Relaxed surfaces of HgMnFe6 (P4/nmm)

Miller indices refer to the conventional cell with roughly a = 2.9 Å, c = 25.2 Å. A slab's termination, or an adsorbate's site, needn't be the most stable one. Unless it was free, the lattice is the bulk crystal's, which may come from another functional.

A (001) slab (12 Fe, 2 Hg and 2 Mn atoms, net moment 39.8 μB), relaxed in r2SCAN:
16
Lattice="2.9138 0 0 0 2.9138 0 0 0 36.9428" pbc="T T F"
Hg 2.185 2.185 7.078
Mn 0.728 0.728 9.194
Fe 2.185 2.185 10.791
Fe 0.728 0.728 12.174
Fe 2.185 2.185 13.574
Fe 0.728 0.728 14.982
Fe 2.185 2.185 16.374
Fe 0.728 0.728 17.771
Fe 2.185 2.185 19.172
Fe 0.728 0.728 20.569
Fe 2.185 2.185 21.961
Fe 0.728 0.728 23.369
Fe 2.185 2.185 24.769
Fe 0.728 0.728 26.152
Mn 2.185 2.185 27.749
Hg 0.728 0.728 29.865

A (102) slab (48 Fe, 8 Hg and 8 Mn atoms, net moment 165.5 μB), relaxed in r2SCAN with the first 28 atoms held:
64
Lattice="2.9138 0 0 0 25.8825 0 0 0 27.6791" pbc="T T F"
Fe 2.185 16.569 11.394
Fe 2.185 4.993 11.71
Fe 0.728 12.149 11.868
Fe 2.185 19.286 12.022
Hg 0.728 25.651 11.998
Fe 2.185 7.733 12.343
Fe 0.728 14.87 12.497
Fe 0.728 3.317 12.818
Hg 2.185 22.834 12.842
Fe 2.185 10.453 12.972
Fe 0.728 17.61 13.13
Fe 0.728 6.034 13.446
Fe 2.185 13.183 13.603
Mn 0.728 20.5 13.798
Mn 2.185 1.447 13.881
Fe 0.728 8.763 14.077
Fe 2.185 15.913 14.233
Fe 2.185 4.337 14.549
Fe 0.728 11.493 14.707
Hg 0.728 24.995 14.837
Fe 2.185 18.63 14.861
Fe 2.185 7.077 15.182
Fe 0.728 14.214 15.336
Fe 0.728 2.661 15.657
Hg 2.185 22.178 15.681
Fe 2.185 9.797 15.811
Fe 0.728 16.954 15.969
Fe 0.728 5.378 16.285
Fe 0.728 4.646 7.396
Fe 0.728 7.341 7.917
Mn 2.185 2.647 8.272
Fe 0.728 10.062 8.504
Hg 0.728 0.206 8.883
Fe 2.185 5.639 8.957
Fe 0.728 12.793 9.123
Fe 2.185 8.38 9.535
Hg 2.185 23.339 9.604
Fe 0.728 15.529 9.758
Fe 0.728 3.923 10.009
Fe 2.185 11.108 10.135
Fe 0.728 18.281 10.407
Fe 0.728 6.693 10.663
Fe 2.185 13.838 10.758
Mn 0.728 21.121 10.841
Mn 2.185 2.044 11.039
Fe 0.728 9.421 11.261
Fe 2.185 12.525 16.418
Mn 0.728 19.902 16.64
Mn 2.185 0.825 16.838
Fe 0.728 8.108 16.921
Fe 2.185 15.253 17.017
Fe 2.185 3.665 17.273
Fe 0.728 10.839 17.544
Fe 2.185 18.023 17.67
Fe 2.185 6.417 17.921
Fe 0.728 13.566 18.144
Hg 0.728 24.49 18.075
Fe 2.185 9.154 18.556
Fe 0.728 16.307 18.722
Hg 2.185 21.74 18.796
Fe 2.185 11.885 19.175
Mn 0.728 19.3 19.407
Fe 2.185 14.606 19.762
Fe 2.185 17.301 20.283

A (103) slab (48 Fe, 8 Hg and 8 Mn atoms, net moment 165 μB), relaxed in r2SCAN with the first 38 atoms held:
64
Lattice="2.9138 0 0 0 26.69 0 0 0 28.9528" pbc="T T F"
Hg 0.728 25.75 11.454
Fe 2.185 4.285 11.723
Fe 0.728 8.737 11.724
Fe 2.185 13.182 11.723
Fe 0.728 17.633 11.724
Hg 2.185 22.859 11.993
Fe 0.728 2.501 12.646
Fe 2.185 6.942 12.644
Fe 0.728 11.384 12.641
Fe 2.185 15.829 12.64
Mn 0.728 20.436 12.695
Mn 2.185 0.528 13.504
Fe 0.728 5.135 13.559
Fe 2.185 9.58 13.558
Fe 0.728 14.022 13.556
Fe 2.185 18.464 13.554
Hg 0.728 24.796 14.207
Fe 2.185 3.331 14.476
Fe 0.728 7.783 14.477
Fe 2.185 12.227 14.476
Fe 0.728 16.679 14.477
Hg 2.185 21.904 14.746
Fe 0.728 1.546 15.399
Fe 2.185 5.988 15.397
Fe 0.728 10.43 15.395
Fe 2.185 14.875 15.393
Mn 0.728 19.482 15.448
Fe 0.728 4.181 16.312
Fe 2.185 8.626 16.311
Fe 0.728 13.068 16.309
Fe 2.185 17.509 16.307
Mn 2.185 26.264 16.257
Hg 0.728 23.841 16.96
Fe 2.185 2.377 17.229
Fe 0.728 6.828 17.23
Fe 2.185 11.273 17.229
Fe 0.728 15.725 17.23
Hg 2.185 20.95 17.499
Fe 0.728 4.611 7.317
Mn 2.185 2.581 8.001
Fe 0.728 7.111 8.163
Hg 0.728 0.153 8.458
Fe 2.185 5.274 9.046
Fe 0.728 9.7 9.049
Fe 0.728 3.471 9.944
Fe 2.185 7.901 9.905
Fe 0.728 12.317 9.972
Mn 2.185 1.467 10.717
Fe 2.185 10.537 10.802
Fe 0.728 6.106 10.862
Fe 0.728 14.962 10.893
Fe 2.185 5.048 18.06
Fe 2.185 13.904 18.091
Fe 0.728 9.473 18.15
Mn 0.728 18.543 18.236
Fe 2.185 7.693 18.981
Fe 0.728 12.109 19.048
Fe 2.185 16.539 19.009
Fe 2.185 10.31 19.904
Fe 0.728 14.736 19.907
Hg 2.185 19.857 20.495
Fe 2.185 12.899 20.79
Mn 0.728 17.429 20.952
Fe 2.185 15.399 21.636

A (104) slab (48 Fe, 8 Hg and 8 Mn atoms, net moment 165 μB), relaxed in r2SCAN:
64
Lattice="2.9138 0 0 0 27.781 0 0 0 24.6998" pbc="T T F"
Fe 0.728 4.012 7.427
Fe 2.185 14.834 7.511
Mn 2.185 1.869 7.832
Fe 2.185 8.471 7.761
Hg 2.185 24.328 7.824
Fe 0.728 19.248 7.908
Hg 0.728 27.137 7.931
Fe 0.728 12.912 8.081
Fe 0.728 6.548 8.366
Fe 2.185 17.354 8.535
Mn 0.728 21.921 8.683
Fe 2.185 10.993 8.762
Fe 2.185 4.685 9.155
Fe 0.728 15.485 9.279
Fe 0.728 9.135 9.529
Fe 2.185 19.943 9.64
Fe 0.728 2.753 9.803
Fe 2.185 13.588 9.953
Fe 2.185 7.264 10.274
Mn 2.185 0.672 10.398
Fe 0.728 18.099 10.438
Fe 0.728 11.717 10.66
Hg 2.185 23.298 10.846
Hg 0.728 26.009 10.894
Fe 0.728 5.393 11.016
Fe 2.185 16.221 11.156
Fe 2.185 9.857 11.418
Mn 0.728 20.88 11.591
Fe 2.185 3.499 11.688
Fe 0.728 14.319 11.831
Fe 0.728 8.003 12.157
Fe 2.185 18.838 12.341
Fe 0.728 1.609 12.359
Fe 2.185 12.444 12.543
Fe 2.185 6.127 12.869
Fe 0.728 16.948 13.012
Mn 2.185 27.348 13.108
Fe 0.728 10.589 13.282
Fe 0.728 4.226 13.544
Fe 2.185 15.053 13.683
Hg 2.185 22.218 13.806
Hg 0.728 24.929 13.854
Fe 2.185 8.73 14.04
Fe 2.185 2.348 14.262
Mn 0.728 19.775 14.302
Fe 0.728 13.183 14.426
Fe 0.728 6.859 14.746
Fe 2.185 17.694 14.896
Fe 0.728 0.504 15.06
Fe 2.185 11.311 15.171
Fe 2.185 4.961 15.421
Fe 0.728 15.762 15.545
Fe 0.728 9.454 15.938
Mn 2.185 26.306 16.017
Fe 0.728 3.092 16.165
Fe 2.185 13.899 16.334
Fe 2.185 7.535 16.619
Fe 2.185 1.198 16.792
Hg 2.185 21.09 16.769
Fe 0.728 11.976 16.939
Mn 0.728 18.577 16.868
Hg 0.728 23.9 16.876
Fe 0.728 5.613 17.189
Fe 2.185 16.434 17.272

A (101) slab (48 Fe, 8 Hg and 8 Mn atoms, net moment 165.3 μB), relaxed in r2SCAN with the first 24 atoms held:
64
Lattice="2.9138 0 0 0 25.3857 0 0 0 26.5393" pbc="T T F"
Hg 0.728 0.517 11.245
Fe 2.185 14.026 11.34
Fe 0.728 4.134 11.663
Fe 2.185 16.809 11.661
Fe 0.728 6.904 11.983
Fe 2.185 19.58 11.981
Fe 0.728 9.687 12.305
Hg 2.185 23.197 12.399
Fe 0.728 12.47 12.627
Mn 2.185 2.395 12.929
Fe 0.728 15.244 12.947
Fe 2.185 5.341 13.269
Fe 0.728 18.038 13.27
Fe 2.185 8.135 13.592
Mn 0.728 20.984 13.61
Fe 2.185 10.909 13.913
Hg 0.728 0.182 14.14
Fe 2.185 13.692 14.234
Fe 0.728 3.8 14.558
Fe 2.185 16.475 14.556
Fe 0.728 6.57 14.878
Fe 2.185 19.245 14.876
Fe 0.728 9.353 15.2
Hg 2.185 22.862 15.294
Mn 2.185 3.025 7.257
Fe 2.185 5.907 7.634
Fe 2.185 8.748 7.931
Hg 0.728 0.589 8.046
Fe 2.185 11.548 8.226
Fe 2.185 14.329 8.532
Fe 0.728 4.434 8.828
Fe 2.185 17.094 8.856
Hg 2.185 23.246 9.011
Fe 0.728 7.217 9.121
Fe 2.185 19.818 9.207
Fe 0.728 10.017 9.424
Fe 0.728 12.8 9.734
Mn 2.185 2.676 10.058
Fe 0.728 15.58 10.053
Fe 2.185 5.67 10.417
Fe 0.728 18.37 10.391
Fe 2.185 8.465 10.721
Mn 0.728 21.363 10.67
Fe 2.185 11.245 11.036
Fe 0.728 12.134 15.503
Fe 0.728 14.914 15.818
Mn 2.185 2.017 15.869
Fe 2.185 5.009 16.148
Fe 0.728 17.709 16.122
Fe 2.185 7.799 16.487
Mn 0.728 20.703 16.482
Fe 2.185 10.579 16.805
Fe 2.185 13.362 17.115
Fe 0.728 3.561 17.332
Fe 2.185 16.162 17.418
Hg 0.728 0.133 17.528
Fe 0.728 6.285 17.683
Fe 2.185 18.945 17.711
Fe 0.728 9.05 18.007
Fe 0.728 11.831 18.313
Hg 2.185 22.79 18.494
Fe 0.728 14.631 18.609
Fe 0.728 17.473 18.906
Mn 0.728 20.354 19.282

A (100) slab (48 Fe, 8 Hg and 8 Mn atoms, net moment 165.1 μB), relaxed in r2SCAN with the first 32 atoms held:
64
Lattice="2.9138 0 0 0 25.218 0 0 0 24.4781" pbc="T T F"
Mn 0.728 3.336 10.054
Fe 0.728 6.303 10.054
Fe 0.728 9.115 10.054
Fe 0.728 11.907 10.054
Fe 0.728 14.709 10.054
Fe 0.728 17.51 10.054
Fe 0.728 20.299 10.054
Hg 0.728 23.94 10.054
Hg 2.185 1.278 11.511
Fe 2.185 4.919 11.511
Fe 2.185 7.708 11.511
Fe 2.185 10.509 11.511
Fe 2.185 13.311 11.511
Fe 2.185 16.103 11.511
Fe 2.185 18.915 11.511
Mn 2.185 21.881 11.511
Mn 0.728 3.336 12.968
Fe 0.728 6.303 12.968
Fe 0.728 9.115 12.968
Fe 0.728 11.907 12.968
Fe 0.728 14.709 12.968
Fe 0.728 17.51 12.968
Fe 0.728 20.299 12.968
Hg 0.728 23.94 12.968
Hg 2.185 1.278 14.424
Fe 2.185 4.919 14.424
Fe 2.185 7.708 14.424
Fe 2.185 10.509 14.424
Fe 2.185 13.311 14.424
Fe 2.185 16.103 14.424
Fe 2.185 18.915 14.424
Mn 2.185 21.881 14.424
Hg 0.728 23.351 6.661
Mn 0.728 3.342 7.234
Fe 0.728 9.085 7.242
Fe 0.728 11.897 7.231
Fe 0.728 14.692 7.227
Fe 0.728 17.474 7.234
Fe 0.728 6.244 7.254
Fe 0.728 20.221 7.275
Hg 2.185 0.943 7.978
Fe 2.185 4.926 8.615
Fe 2.185 7.702 8.601
Fe 2.185 10.509 8.592
Fe 2.185 13.309 8.593
Fe 2.185 16.106 8.596
Fe 2.185 18.917 8.61
Mn 2.185 21.877 8.615
Mn 0.728 3.341 15.863
Fe 0.728 6.301 15.868
Fe 0.728 9.112 15.882
Fe 0.728 11.909 15.885
Fe 0.728 14.709 15.887
Fe 0.728 17.516 15.877
Fe 0.728 20.292 15.863
Hg 0.728 24.275 16.5
Fe 2.185 4.997 17.203
Fe 2.185 7.744 17.244
Fe 2.185 13.321 17.247
Fe 2.185 16.133 17.236
Fe 2.185 18.974 17.225
Mn 2.185 21.876 17.244
Fe 2.185 10.526 17.251
Hg 2.185 1.866 17.817
